Relaxed surfaces of Pd5CuSn2 (Pbam)

Miller indices refer to the conventional cell with roughly a = 5.5 Å, b = 11.0 Å, c = 4.0 Å. A slab's termination, or an adsorbate's site, needn't be the most stable one. Unless it was free, the lattice is the bulk crystal's, which may come from another functional.

A (201) slab (8 Cu, 40 Pd and 16 Sn atoms), relaxed in r2SCAN:
64
Lattice="9.8238 0 0 0 11.1187 0 0 0 21.4803" pbc="T T F"
Sn 3.944 7.051 7.075
Sn 8.856 9.627 7.075
Pd 8.901 6.824 7.241
Pd 6.385 8.213 7.152
Pd 1.473 8.465 7.152
Pd 3.989 9.854 7.241
Sn 4.201 1.507 7.349
Sn 9.113 4.052 7.349
Cu 1.699 0.033 7.376
Cu 6.611 5.526 7.376
Pd 1.665 5.591 7.379
Pd 6.577 11.087 7.379
Pd 9.125 1.203 7.518
Pd 1.745 2.735 7.462
Pd 6.657 2.825 7.462
Pd 4.213 4.356 7.518
Pd 5.542 6.799 9.421
Sn 0.645 7.038 9.42
Pd 3.075 8.274 9.423
Pd 7.987 8.404 9.423
Sn 5.557 9.64 9.42
Pd 0.63 9.879 9.421
Pd 3.198 0.005 9.645
Cu 3.175 5.568 9.605
Pd 8.11 5.555 9.645
Cu 8.087 11.11 9.605
Sn 0.859 1.495 9.713
Sn 5.771 4.064 9.713
Pd 5.743 1.269 9.751
Pd 8.215 2.695 9.771
Pd 3.304 2.864 9.771
Pd 0.831 4.29 9.751
Pd 2.218 6.828 11.73
Pd 9.569 8.254 11.709
Pd 4.657 8.424 11.709
Pd 7.13 9.85 11.73
Pd 4.762 5.564 11.835
Sn 7.101 7.055 11.768
Sn 2.19 9.623 11.768
Pd 9.674 11.114 11.835
Cu 4.785 0.009 11.875
Cu 9.697 5.55 11.875
Pd 2.418 1.239 12.059
Sn 7.315 1.479 12.06
Pd 4.886 2.714 12.057
Pd 9.798 2.845 12.057
Sn 2.403 4.08 12.06
Pd 7.33 4.32 12.059
Pd 8.66 6.763 13.962
Pd 6.216 8.294 14.018
Pd 1.304 8.384 14.018
Pd 3.748 9.915 13.962
Pd 6.295 0.031 14.101
Pd 1.384 5.528 14.101
Cu 6.262 5.592 14.104
Sn 3.759 7.066 14.131
Sn 8.671 9.612 14.131
Cu 1.35 11.086 14.104
Pd 8.883 1.265 14.239
Pd 3.971 4.295 14.239
Pd 1.576 2.654 14.328
Pd 6.487 2.906 14.328
Sn 4.017 1.491 14.405
Sn 8.929 4.068 14.405

A (201) slab with H added as an adsorbate (8 Cu, 1 H, 40 Pd and 16 Sn atoms), relaxed in r2SCAN with the first 32 atoms held:
65
Lattice="9.8238 0 0 0 11.1187 0 0 0 21.4803" pbc="T T F"
Sn 3.944 7.051 5.825
Sn 8.856 9.627 5.825
Pd 6.385 8.213 5.902
Pd 1.473 8.465 5.902
Pd 8.901 6.824 5.991
Pd 3.989 9.854 5.991
Cu 1.699 0.033 6.126
Sn 4.201 1.507 6.099
Sn 9.113 4.052 6.099
Cu 6.611 5.526 6.126
Pd 1.665 5.591 6.129
Pd 6.577 11.087 6.129
Pd 1.745 2.735 6.212
Pd 6.657 2.825 6.212
Pd 9.125 1.203 6.268
Pd 4.213 4.356 6.268
Pd 5.542 6.799 8.171
Sn 0.645 7.038 8.17
Pd 3.075 8.274 8.173
Pd 7.987 8.404 8.173
Sn 5.557 9.64 8.17
Pd 0.63 9.879 8.171
Pd 3.198 0.005 8.395
Cu 3.175 5.568 8.355
Pd 8.11 5.555 8.395
Cu 8.087 11.11 8.355
Pd 5.743 1.269 8.501
Sn 0.859 1.495 8.463
Pd 8.215 2.695 8.521
Pd 3.304 2.864 8.521
Sn 5.771 4.064 8.463
Pd 0.831 4.29 8.501
Pd 2.223 6.834 10.484
Sn 7.111 7.054 10.516
Pd 9.577 8.252 10.461
Pd 4.664 8.425 10.462
Sn 2.2 9.627 10.516
Pd 7.126 9.856 10.488
Cu 4.79 0.012 10.642
Pd 4.769 5.567 10.59
Cu 9.698 5.552 10.63
Pd 9.674 11.112 10.604
Pd 2.413 1.248 10.796
Sn 7.321 1.471 10.799
Pd 4.893 2.71 10.806
Pd 9.8 2.843 10.8
Sn 2.412 4.088 10.806
Pd 7.328 4.308 10.806
Pd 8.68 6.777 12.727
Pd 3.775 9.9 12.725
Pd 6.229 8.291 12.768
Pd 1.33 8.394 12.772
Pd 6.322 0.036 12.917
Pd 1.411 5.544 12.856
Cu 6.283 5.578 12.851
Sn 3.781 7.062 12.892
Sn 8.692 9.594 12.867
Cu 1.369 11.098 12.852
Pd 8.877 1.279 13.032
Pd 3.991 4.287 12.987
Sn 3.996 1.479 13.139
Pd 1.575 2.67 13.07
Pd 6.504 2.88 13.116
Sn 8.95 4.094 13.132
H 7.236 1.347 13.874

A (201) slab with H added as an adsorbate (8 Cu, 1 H, 40 Pd and 16 Sn atoms), relaxed in r2SCAN with the first 32 atoms held:
65
Lattice="9.8238 0 0 0 11.1187 0 0 0 21.4803" pbc="T T F"
Sn 3.944 7.051 5.825
Sn 8.856 9.627 5.825
Pd 6.385 8.213 5.902
Pd 1.473 8.465 5.902
Pd 8.901 6.824 5.991
Pd 3.989 9.854 5.991
Cu 1.699 0.033 6.126
Sn 4.201 1.507 6.099
Sn 9.113 4.052 6.099
Cu 6.611 5.526 6.126
Pd 1.665 5.591 6.129
Pd 6.577 11.087 6.129
Pd 1.745 2.735 6.212
Pd 6.657 2.825 6.212
Pd 9.125 1.203 6.268
Pd 4.213 4.356 6.268
Pd 5.542 6.799 8.171
Sn 0.645 7.038 8.17
Pd 3.075 8.274 8.173
Pd 7.987 8.404 8.173
Sn 5.557 9.64 8.17
Pd 0.63 9.879 8.171
Pd 3.198 0.005 8.395
Cu 3.175 5.568 8.355
Pd 8.11 5.555 8.395
Cu 8.087 11.11 8.355
Pd 5.743 1.269 8.501
Sn 0.859 1.495 8.463
Pd 8.215 2.695 8.521
Pd 3.304 2.864 8.521
Sn 5.771 4.064 8.463
Pd 0.831 4.29 8.501
Pd 2.213 6.828 10.475
Sn 7.114 7.049 10.517
Pd 9.571 8.249 10.471
Pd 4.676 8.414 10.474
Sn 2.202 9.623 10.516
Pd 7.136 9.836 10.488
Cu 4.79 0.003 10.629
Pd 4.77 5.566 10.599
Cu 9.679 5.558 10.647
Pd 9.681 11.117 10.584
Pd 2.423 1.24 10.81
Sn 7.318 1.473 10.802
Pd 4.885 2.71 10.808
Pd 9.804 2.847 10.803
Sn 2.409 4.085 10.804
Pd 7.321 4.305 10.797
Pd 3.774 9.901 12.72
Pd 6.308 0.024 12.847
Pd 1.381 5.534 12.846
Pd 8.666 6.799 12.796
Pd 6.235 8.277 12.834
Pd 1.32 8.393 12.77
Cu 6.284 5.578 12.894
Sn 3.746 7.056 12.87
Sn 8.699 9.645 12.866
Cu 1.374 11.089 12.857
Pd 8.897 1.276 12.987
Pd 3.978 4.285 12.988
Pd 1.588 2.659 13.073
Pd 6.489 2.892 13.072
Sn 8.937 4.058 13.148
Sn 4.027 1.482 13.163
H 7.07 6.924 13.704

A (201) slab with S added as an adsorbate (8 Cu, 40 Pd, 1 S and 16 Sn atoms), relaxed in r2SCAN with the first 32 atoms held:
65
Lattice="9.8238 0 0 0 11.1187 0 0 0 21.4803" pbc="T T F"
Sn 3.944 7.051 5.825
Sn 8.856 9.627 5.825
Pd 6.385 8.213 5.902
Pd 1.473 8.465 5.902
Pd 8.901 6.824 5.991
Pd 3.989 9.854 5.991
Cu 1.699 0.033 6.126
Sn 4.201 1.507 6.099
Sn 9.113 4.052 6.099
Cu 6.611 5.526 6.126
Pd 1.665 5.591 6.129
Pd 6.577 11.087 6.129
Pd 1.745 2.735 6.212
Pd 6.657 2.825 6.212
Pd 9.125 1.203 6.268
Pd 4.213 4.356 6.268
Pd 5.542 6.799 8.171
Sn 0.645 7.038 8.17
Pd 3.075 8.274 8.173
Pd 7.987 8.404 8.173
Sn 5.557 9.64 8.17
Pd 0.63 9.879 8.171
Pd 3.198 0.005 8.395
Cu 3.175 5.568 8.355
Pd 8.11 5.555 8.395
Cu 8.087 11.11 8.355
Pd 5.743 1.269 8.501
Sn 0.859 1.495 8.463
Pd 8.215 2.695 8.521
Pd 3.304 2.864 8.521
Sn 5.771 4.064 8.463
Pd 0.831 4.29 8.501
Pd 2.227 6.851 10.49
Sn 7.116 7.058 10.514
Pd 9.592 8.265 10.469
Pd 4.657 8.432 10.469
Pd 7.122 9.858 10.461
Pd 4.769 5.558 10.571
Cu 9.708 5.56 10.624
Sn 2.203 9.642 10.56
Cu 4.758 11.115 10.648
Pd 9.688 11.113 10.616
Pd 2.408 1.26 10.806
Sn 7.318 1.476 10.807
Pd 4.896 2.714 10.795
Pd 9.799 2.853 10.805
Sn 2.403 4.094 10.807
Pd 7.337 4.322 10.806
Pd 8.682 6.767 12.712
Pd 6.294 0.028 12.844
Pd 1.398 5.548 12.849
Cu 6.29 5.589 12.849
Pd 6.243 8.283 12.757
Pd 3.796 9.835 12.817
Sn 3.805 7.004 12.868
Pd 1.288 8.387 12.855
Sn 8.65 9.623 12.86
Cu 1.339 0.056 12.966
Pd 8.867 1.303 12.981
Pd 3.996 4.28 12.98
Sn 4.031 1.493 13.14
Pd 1.582 2.699 13.072
Pd 6.494 2.92 13.071
Sn 8.939 4.083 13.156
S 2.129 9.861 14.534

A (201) slab with S added as an adsorbate (8 Cu, 40 Pd, 1 S and 16 Sn atoms), relaxed in r2SCAN with the first 32 atoms held:
65
Lattice="9.8238 0 0 0 11.1187 0 0 0 21.4803" pbc="T T F"
Sn 3.944 7.051 5.825
Sn 8.856 9.627 5.825
Pd 6.385 8.213 5.902
Pd 1.473 8.465 5.902
Pd 8.901 6.824 5.991
Pd 3.989 9.854 5.991
Cu 1.699 0.033 6.126
Sn 4.201 1.507 6.099
Sn 9.113 4.052 6.099
Cu 6.611 5.526 6.126
Pd 1.665 5.591 6.129
Pd 6.577 11.087 6.129
Pd 1.745 2.735 6.212
Pd 6.657 2.825 6.212
Pd 9.125 1.203 6.268
Pd 4.213 4.356 6.268
Pd 5.542 6.799 8.171
Sn 0.645 7.038 8.17
Pd 3.075 8.274 8.173
Pd 7.987 8.404 8.173
Sn 5.557 9.64 8.17
Pd 0.63 9.879 8.171
Pd 3.198 0.005 8.395
Cu 3.175 5.568 8.355
Pd 8.11 5.555 8.395
Cu 8.087 11.11 8.355
Pd 5.743 1.269 8.501
Sn 0.859 1.495 8.463
Pd 8.215 2.695 8.521
Pd 3.304 2.864 8.521
Sn 5.771 4.064 8.463
Pd 0.831 4.29 8.501
Pd 4.661 8.423 10.45
Pd 2.21 6.822 10.471
Sn 7.104 7.047 10.512
Pd 9.57 8.262 10.452
Sn 2.187 9.627 10.509
Pd 7.139 9.844 10.466
Pd 9.678 0.006 10.585
Pd 4.745 5.563 10.6
Cu 9.684 5.553 10.631
Cu 4.788 11.112 10.609
Pd 2.428 1.245 10.841
Sn 7.307 1.481 10.81
Pd 4.848 2.685 10.845
Pd 9.804 2.857 10.804
Sn 2.418 4.067 10.838
Pd 7.305 4.301 10.778
Pd 8.68 6.812 12.724
Pd 3.758 9.901 12.704
Cu 6.315 5.597 12.838
Pd 6.237 8.276 12.758
Pd 1.296 8.416 12.764
Pd 6.324 11.108 12.838
Pd 1.376 5.581 12.851
Sn 3.76 7.141 12.873
Sn 8.678 9.641 12.893
Cu 1.356 11.114 12.857
Pd 8.882 1.282 12.976
Pd 4.004 4.448 13.048
Pd 1.463 2.738 13.133
Pd 6.479 2.902 13.068
Sn 8.888 4.115 13.122
Sn 4.068 1.399 13.229
S 3.133 3.087 14.792

A (201) slab with S added as an adsorbate (8 Cu, 40 Pd, 1 S and 16 Sn atoms), relaxed in r2SCAN with the first 32 atoms held:
65
Lattice="9.8238 0 0 0 11.1187 0 0 0 21.4803" pbc="T T F"
Sn 3.944 7.051 5.825
Sn 8.856 9.627 5.825
Pd 6.385 8.213 5.902
Pd 1.473 8.465 5.902
Pd 8.901 6.824 5.991
Pd 3.989 9.854 5.991
Cu 1.699 0.033 6.126
Sn 4.201 1.507 6.099
Sn 9.113 4.052 6.099
Cu 6.611 5.526 6.126
Pd 1.665 5.591 6.129
Pd 6.577 11.087 6.129
Pd 1.745 2.735 6.212
Pd 6.657 2.825 6.212
Pd 9.125 1.203 6.268
Pd 4.213 4.356 6.268
Pd 5.542 6.799 8.171
Sn 0.645 7.038 8.17
Pd 3.075 8.274 8.173
Pd 7.987 8.404 8.173
Sn 5.557 9.64 8.17
Pd 0.63 9.879 8.171
Pd 3.198 0.005 8.395
Cu 3.175 5.568 8.355
Pd 8.11 5.555 8.395
Cu 8.087 11.11 8.355
Pd 5.743 1.269 8.501
Sn 0.859 1.495 8.463
Pd 8.215 2.695 8.521
Pd 3.304 2.864 8.521
Sn 5.771 4.064 8.463
Pd 0.831 4.29 8.501
Pd 4.664 8.425 10.447
Pd 2.212 6.811 10.49
Sn 7.106 7.047 10.517
Pd 9.575 8.253 10.461
Sn 2.192 9.62 10.521
Pd 7.133 9.846 10.478
Cu 4.785 0.008 10.623
Pd 9.671 0.001 10.586
Cu 9.708 5.546 10.641
Pd 4.76 5.558 10.6
Pd 2.411 1.242 10.797
Sn 7.321 1.479 10.815
Pd 4.88 2.717 10.805
Pd 9.81 2.855 10.816
Sn 2.412 4.079 10.833
Pd 7.326 4.309 10.794
Pd 8.669 6.774 12.714
Pd 3.775 9.897 12.715
Pd 6.238 8.293 12.761
Pd 1.314 8.374 12.767
Cu 1.359 11.077 12.841
Pd 6.333 0.001 12.85
Pd 1.375 5.528 12.937
Cu 6.272 5.577 12.851
Sn 3.789 7.096 12.858
Sn 8.695 9.614 12.882
Pd 8.901 1.275 12.99
Sn 4.054 1.442 13.137
Pd 1.623 2.595 13.146
Pd 6.463 2.894 13.074
Sn 8.886 4.073 13.149
Pd 3.975 4.317 13.07
S 2.269 4.235 14.733

A (041) slab (8 Cu, 40 Pd and 16 Sn atoms), relaxed in r2SCAN:
64
Lattice="5.593 0 0 0 19.6092 0 0 0 21.3843" pbc="T T F"
Sn 1.624 4.003 7.127
Sn 1.172 13.807 7.127
Pd 1.215 8.897 7.242
Sn 3.997 9.006 7.229
Pd 1.582 18.702 7.242
Sn 4.392 18.81 7.229
Pd 0.214 1.65 7.341
Pd 3.029 1.593 7.265
Cu 0.001 6.533 7.31
Pd 2.8 6.5 7.303
Pd 5.36 11.398 7.265
Pd 2.583 11.455 7.341
Cu 2.795 16.337 7.31
Pd 5.589 16.305 7.303
Pd 4.449 4.135 7.426
Pd 3.941 13.939 7.426
Sn 1.606 0.684 9.435
Pd 1.186 5.533 9.434
Sn 1.19 10.489 9.435
Pd 1.61 15.337 9.434
Cu 0.024 3.147 9.549
Pd 5.341 8.017 9.495
Cu 2.772 12.952 9.549
Pd 3.048 17.821 9.495
Pd 2.824 3.166 9.579
Sn 3.976 5.663 9.595
Pd 2.551 8.115 9.637
Pd 5.565 12.971 9.579
Sn 4.413 15.467 9.595
Pd 0.245 17.919 9.637
Pd 4.405 0.791 9.668
Pd 3.984 10.596 9.668
Pd 1.188 2.187 11.716
Pd 5.348 4.668 11.747
Pd 1.609 11.992 11.716
Pd 3.042 14.473 11.747
Sn 1.18 7.12 11.789
Pd 0.028 9.617 11.805
Cu 2.821 9.636 11.835
Sn 1.617 16.925 11.789
Pd 2.769 19.422 11.805
Cu 5.569 19.441 11.835
Sn 3.987 2.294 11.949
Pd 2.545 4.766 11.89
Sn 4.403 12.099 11.949
Pd 0.252 14.571 11.89
Pd 3.983 7.25 11.951
Pd 4.407 17.055 11.951
Pd 5.379 1.328 14.044
Pd 1.652 8.648 13.959
Pd 3.01 11.133 14.044
Pd 1.144 18.453 13.959
Pd 2.564 1.385 14.12
Pd 4.011 3.886 14.143
Pd 0.004 6.283 14.081
Cu 2.798 6.25 14.075
Pd 0.233 11.19 14.12
Pd 4.378 13.69 14.143
Pd 2.793 16.087 14.081
Cu 5.592 16.055 14.075
Sn 1.201 3.777 14.156
Sn 1.596 13.582 14.156
Sn 4.421 8.78 14.257
Sn 3.969 18.585 14.257

A (041) slab with H added as an adsorbate (16 Cu, 1 H, 80 Pd and 32 Sn atoms), relaxed in r2SCAN with the first 64 atoms held:
129
Lattice="11.186 0 0 0 19.6092 0 0 0 21.3843" pbc="T T F"
Sn 1.624 4.003 5.877
Sn 7.217 4.003 5.877
Sn 1.172 13.807 5.877
Sn 6.765 13.807 5.877
Pd 3.029 1.593 6.015
Pd 8.622 1.593 6.015
Pd 1.215 8.897 5.992
Pd 6.808 8.897 5.992
Sn 3.997 9.006 5.979
Sn 9.59 9.006 5.979
Pd 5.36 11.398 6.015
Pd 10.954 11.398 6.015
Pd 1.582 18.702 5.992
Pd 7.175 18.702 5.992
Sn 4.392 18.81 5.979
Sn 9.985 18.81 5.979
Pd 0.214 1.65 6.091
Pd 5.807 1.65 6.091
Cu 0.001 6.533 6.06
Pd 2.8 6.5 6.053
Cu 5.594 6.533 6.06
Pd 8.393 6.5 6.053
Pd 2.583 11.455 6.091
Pd 8.176 11.455 6.091
Cu 2.795 16.337 6.06
Pd 5.589 16.305 6.053
Cu 8.388 16.337 6.06
Pd 11.182 16.305 6.053
Pd 4.449 4.135 6.176
Pd 10.042 4.135 6.176
Pd 3.941 13.939 6.176
Pd 9.534 13.939 6.176
Sn 1.606 0.684 8.185
Sn 7.199 0.684 8.185
Pd 1.186 5.533 8.184
Pd 6.779 5.533 8.184
Pd 5.341 8.017 8.245
Pd 10.934 8.017 8.245
Sn 1.19 10.489 8.185
Sn 6.783 10.489 8.185
Pd 1.61 15.337 8.184
Pd 7.203 15.337 8.184
Pd 3.048 17.821 8.245
Pd 8.641 17.821 8.245
Cu 0.024 3.147 8.299
Cu 5.617 3.147 8.299
Pd 2.824 3.166 8.329
Pd 8.417 3.166 8.329
Sn 3.976 5.663 8.345
Sn 9.569 5.663 8.345
Cu 2.772 12.952 8.299
Pd 5.565 12.971 8.329
Cu 8.365 12.952 8.299
Pd 11.158 12.971 8.329
Sn 4.413 15.467 8.345
Sn 10.006 15.467 8.345
Pd 4.405 0.791 8.418
Pd 9.998 0.791 8.418
Pd 2.551 8.115 8.387
Pd 8.144 8.115 8.387
Pd 3.984 10.596 8.418
Pd 9.577 10.596 8.418
Pd 0.245 17.919 8.387
Pd 5.838 17.919 8.387
Pd 1.19 2.19 10.467
Pd 6.786 2.195 10.47
Pd 5.354 4.678 10.499
Pd 10.946 4.674 10.499
Sn 1.182 7.126 10.543
Sn 6.776 7.129 10.543
Pd 1.609 11.995 10.464
Pd 7.201 11.999 10.469
Pd 3.03 14.494 10.515
Pd 8.63 14.479 10.501
Sn 1.616 16.933 10.536
Sn 7.211 16.929 10.539
Pd 2.549 4.769 10.64
Pd 8.142 4.77 10.639
Pd 0.026 9.621 10.556
Cu 2.82 9.64 10.586
Pd 5.618 9.624 10.557
Cu 8.411 9.639 10.587
Pd 0.243 14.577 10.637
Pd 5.84 14.575 10.639
Pd 2.76 19.424 10.557
Cu 5.573 19.447 10.585
Pd 8.36 19.428 10.552
Cu 11.174 19.433 10.604
Sn 3.993 2.306 10.695
Sn 9.588 2.299 10.697
Pd 3.984 7.256 10.7
Pd 9.578 7.254 10.699
Sn 4.399 12.11 10.698
Sn 9.994 12.102 10.697
Pd 4.398 17.056 10.702
Pd 10 17.054 10.698
Pd 1.651 8.656 12.711
Pd 7.241 8.661 12.714
Pd 6.751 18.467 12.712
Pd 10.989 1.333 12.795
Pd 5.399 1.36 12.797
Pd 0.002 6.291 12.834
Cu 2.799 6.26 12.825
Pd 5.597 6.296 12.834
Cu 8.392 6.26 12.825
Pd 3.013 11.136 12.794
Pd 8.601 11.14 12.795
Cu 5.593 16.063 12.815
Pd 8.399 16.095 12.83
Pd 1.177 18.454 12.779
Pd 2.577 1.409 12.862
Pd 8.169 1.408 12.869
Sn 1.207 3.793 12.909
Sn 6.804 3.804 12.915
Pd 4.021 3.901 12.894
Pd 9.614 3.891 12.893
Pd 0.228 11.188 12.87
Pd 5.825 11.204 12.869
Sn 1.599 13.564 12.889
Sn 7.19 13.591 12.909
Pd 4.377 13.707 12.894
Pd 9.969 13.694 12.887
Cu 0.011 16.054 12.858
Pd 2.788 16.117 12.891
Sn 4.422 8.785 13.011
Sn 10.009 8.782 13.007
Sn 4.008 18.625 12.972
Sn 9.553 18.609 12.985
H 1.328 16.874 13.696

A (041) slab with H added as an adsorbate (16 Cu, 1 H, 80 Pd and 32 Sn atoms), relaxed in r2SCAN with the first 64 atoms held:
129
Lattice="11.186 0 0 0 19.6092 0 0 0 21.3843" pbc="T T F"
Sn 1.624 4.003 5.877
Sn 7.217 4.003 5.877
Sn 1.172 13.807 5.877
Sn 6.765 13.807 5.877
Pd 3.029 1.593 6.015
Pd 8.622 1.593 6.015
Pd 1.215 8.897 5.992
Pd 6.808 8.897 5.992
Sn 3.997 9.006 5.979
Sn 9.59 9.006 5.979
Pd 5.36 11.398 6.015
Pd 10.954 11.398 6.015
Pd 1.582 18.702 5.992
Pd 7.175 18.702 5.992
Sn 4.392 18.81 5.979
Sn 9.985 18.81 5.979
Pd 0.214 1.65 6.091
Pd 5.807 1.65 6.091
Cu 0.001 6.533 6.06
Pd 2.8 6.5 6.053
Cu 5.594 6.533 6.06
Pd 8.393 6.5 6.053
Pd 2.583 11.455 6.091
Pd 8.176 11.455 6.091
Cu 2.795 16.337 6.06
Pd 5.589 16.305 6.053
Cu 8.388 16.337 6.06
Pd 11.182 16.305 6.053
Pd 4.449 4.135 6.176
Pd 10.042 4.135 6.176
Pd 3.941 13.939 6.176
Pd 9.534 13.939 6.176
Sn 1.606 0.684 8.185
Sn 7.199 0.684 8.185
Pd 1.186 5.533 8.184
Pd 6.779 5.533 8.184
Pd 5.341 8.017 8.245
Pd 10.934 8.017 8.245
Sn 1.19 10.489 8.185
Sn 6.783 10.489 8.185
Pd 1.61 15.337 8.184
Pd 7.203 15.337 8.184
Pd 3.048 17.821 8.245
Pd 8.641 17.821 8.245
Cu 0.024 3.147 8.299
Cu 5.617 3.147 8.299
Pd 2.824 3.166 8.329
Pd 8.417 3.166 8.329
Sn 3.976 5.663 8.345
Sn 9.569 5.663 8.345
Cu 2.772 12.952 8.299
Pd 5.565 12.971 8.329
Cu 8.365 12.952 8.299
Pd 11.158 12.971 8.329
Sn 4.413 15.467 8.345
Sn 10.006 15.467 8.345
Pd 4.405 0.791 8.418
Pd 9.998 0.791 8.418
Pd 2.551 8.115 8.387
Pd 8.144 8.115 8.387
Pd 3.984 10.596 8.418
Pd 9.577 10.596 8.418
Pd 0.245 17.919 8.387
Pd 5.838 17.919 8.387
Pd 1.199 2.191 10.474
Pd 6.779 2.187 10.474
Pd 5.354 4.672 10.504
Pd 10.945 4.674 10.499
Sn 1.183 7.125 10.543
Sn 6.775 7.126 10.542
Pd 1.606 11.996 10.468
Pd 7.2 11.996 10.468
Pd 3.04 14.476 10.499
Pd 8.634 14.477 10.499
Sn 1.614 16.929 10.54
Sn 7.209 16.929 10.541
Pd 2.554 4.762 10.641
Pd 8.145 4.77 10.631
Pd 0.029 9.619 10.555
Cu 2.821 9.639 10.587
Pd 5.619 9.62 10.556
Cu 8.413 9.64 10.587
Pd 0.25 14.573 10.641
Pd 5.845 14.574 10.641
Pd 2.777 19.429 10.56
Cu 5.568 19.446 10.594
Pd 8.363 19.425 10.556
Cu 11.169 19.445 10.585
Sn 3.997 2.297 10.693
Sn 9.585 2.295 10.695
Pd 3.985 7.251 10.698
Pd 9.578 7.255 10.703
Sn 4.401 12.102 10.701
Sn 9.993 12.102 10.7
Pd 4.403 17.052 10.691
Pd 10 17.06 10.701
Pd 1.649 8.656 12.712
Pd 7.239 8.656 12.712
Pd 1.152 18.464 12.708
Pd 6.746 18.469 12.712
Pd 10.98 1.33 12.789
Cu 2.802 6.252 12.819
Pd 5.584 6.291 12.832
Cu 8.387 6.259 12.823
Pd 11.183 6.296 12.835
Pd 3.007 11.139 12.797
Pd 8.599 11.14 12.796
Pd 2.785 16.082 12.83
Cu 5.593 16.065 12.821
Pd 8.384 16.094 12.831
Cu 11.183 16.06 12.824
Pd 5.377 1.346 12.851
Pd 2.579 1.395 12.92
Pd 8.16 1.39 12.865
Sn 1.18 3.791 12.888
Sn 6.811 3.802 12.896
Pd 4.016 3.869 12.934
Pd 9.602 3.892 12.892
Pd 0.23 11.195 12.87
Pd 5.824 11.195 12.872
Sn 1.593 13.581 12.913
Sn 7.189 13.586 12.911
Pd 4.378 13.695 12.893
Pd 9.969 13.695 12.894
Sn 4.416 8.79 13.006
Sn 10.009 8.792 13.008
Sn 3.979 18.56 12.993
Sn 9.567 18.587 13.006
H 3.994 2.206 13.755

A (041) slab with H added as an adsorbate (16 Cu, 1 H, 80 Pd and 32 Sn atoms), relaxed in r2SCAN with the first 64 atoms held:
129
Lattice="11.186 0 0 0 19.6092 0 0 0 21.3843" pbc="T T F"
Sn 1.624 4.003 5.877
Sn 7.217 4.003 5.877
Sn 1.172 13.807 5.877
Sn 6.765 13.807 5.877
Pd 3.029 1.593 6.015
Pd 8.622 1.593 6.015
Pd 1.215 8.897 5.992
Pd 6.808 8.897 5.992
Sn 3.997 9.006 5.979
Sn 9.59 9.006 5.979
Pd 5.36 11.398 6.015
Pd 10.954 11.398 6.015
Pd 1.582 18.702 5.992
Pd 7.175 18.702 5.992
Sn 4.392 18.81 5.979
Sn 9.985 18.81 5.979
Pd 0.214 1.65 6.091
Pd 5.807 1.65 6.091
Cu 0.001 6.533 6.06
Pd 2.8 6.5 6.053
Cu 5.594 6.533 6.06
Pd 8.393 6.5 6.053
Pd 2.583 11.455 6.091
Pd 8.176 11.455 6.091
Cu 2.795 16.337 6.06
Pd 5.589 16.305 6.053
Cu 8.388 16.337 6.06
Pd 11.182 16.305 6.053
Pd 4.449 4.135 6.176
Pd 10.042 4.135 6.176
Pd 3.941 13.939 6.176
Pd 9.534 13.939 6.176
Sn 1.606 0.684 8.185
Sn 7.199 0.684 8.185
Pd 1.186 5.533 8.184
Pd 6.779 5.533 8.184
Pd 5.341 8.017 8.245
Pd 10.934 8.017 8.245
Sn 1.19 10.489 8.185
Sn 6.783 10.489 8.185
Pd 1.61 15.337 8.184
Pd 7.203 15.337 8.184
Pd 3.048 17.821 8.245
Pd 8.641 17.821 8.245
Cu 0.024 3.147 8.299
Cu 5.617 3.147 8.299
Pd 2.824 3.166 8.329
Pd 8.417 3.166 8.329
Sn 3.976 5.663 8.345
Sn 9.569 5.663 8.345
Cu 2.772 12.952 8.299
Pd 5.565 12.971 8.329
Cu 8.365 12.952 8.299
Pd 11.158 12.971 8.329
Sn 4.413 15.467 8.345
Sn 10.006 15.467 8.345
Pd 4.405 0.791 8.418
Pd 9.998 0.791 8.418
Pd 2.551 8.115 8.387
Pd 8.144 8.115 8.387
Pd 3.984 10.596 8.418
Pd 9.577 10.596 8.418
Pd 0.245 17.919 8.387
Pd 5.838 17.919 8.387
Pd 1.182 2.19 10.473
Pd 6.777 2.19 10.457
Pd 5.345 4.674 10.495
Pd 10.939 4.675 10.499
Sn 1.179 7.125 10.544
Sn 6.771 7.129 10.543
Pd 1.605 11.994 10.468
Pd 7.199 11.996 10.469
Pd 3.041 14.472 10.496
Pd 8.636 14.477 10.497
Sn 1.623 16.918 10.531
Sn 7.217 16.924 10.538
Pd 2.54 4.765 10.638
Pd 8.131 4.771 10.633
Pd 0.025 9.618 10.554
Cu 2.817 9.638 10.586
Pd 5.617 9.62 10.556
Cu 8.409 9.639 10.587
Pd 0.248 14.567 10.637
Pd 5.845 14.57 10.641
Pd 2.772 19.425 10.564
Cu 5.574 19.44 10.581
Pd 8.368 19.425 10.557
Cu 11.15 19.448 10.589
Sn 3.988 2.3 10.695
Sn 9.573 2.306 10.696
Pd 3.98 7.251 10.7
Pd 9.572 7.253 10.7
Sn 4.4 12.099 10.701
Sn 9.991 12.097 10.7
Pd 4.409 17.054 10.697
Pd 10.018 17.067 10.723
Pd 1.646 8.654 12.712
Pd 7.236 8.653 12.714
Pd 1.107 18.428 12.742
Pd 6.734 18.454 12.705
Pd 5.37 1.328 12.78
Cu 2.791 6.254 12.823
Pd 5.584 6.286 12.831
Cu 8.381 6.253 12.822
Pd 11.174 6.294 12.834
Pd 3.005 11.136 12.796
Pd 8.597 11.135 12.797
Cu 0.002 16.027 12.829
Pd 2.79 16.092 12.826
Cu 5.593 16.053 12.824
Pd 8.381 16.078 12.835
Pd 10.929 1.339 12.855
Pd 2.584 1.399 12.938
Pd 8.139 1.395 12.857
Sn 1.192 3.804 12.913
Sn 6.781 3.786 12.898
Pd 4.002 3.881 12.889
Pd 9.598 3.888 12.89
Pd 0.228 11.19 12.872
Pd 5.819 11.194 12.873
Sn 1.592 13.58 12.909
Sn 7.183 13.579 12.911
Pd 4.371 13.694 12.892
Pd 9.964 13.682 12.893
Sn 4.414 8.785 13.008
Sn 10.005 8.788 13.006
Sn 3.987 18.569 13.008
Sn 9.512 18.578 13.022
H 1.167 0.475 13.478
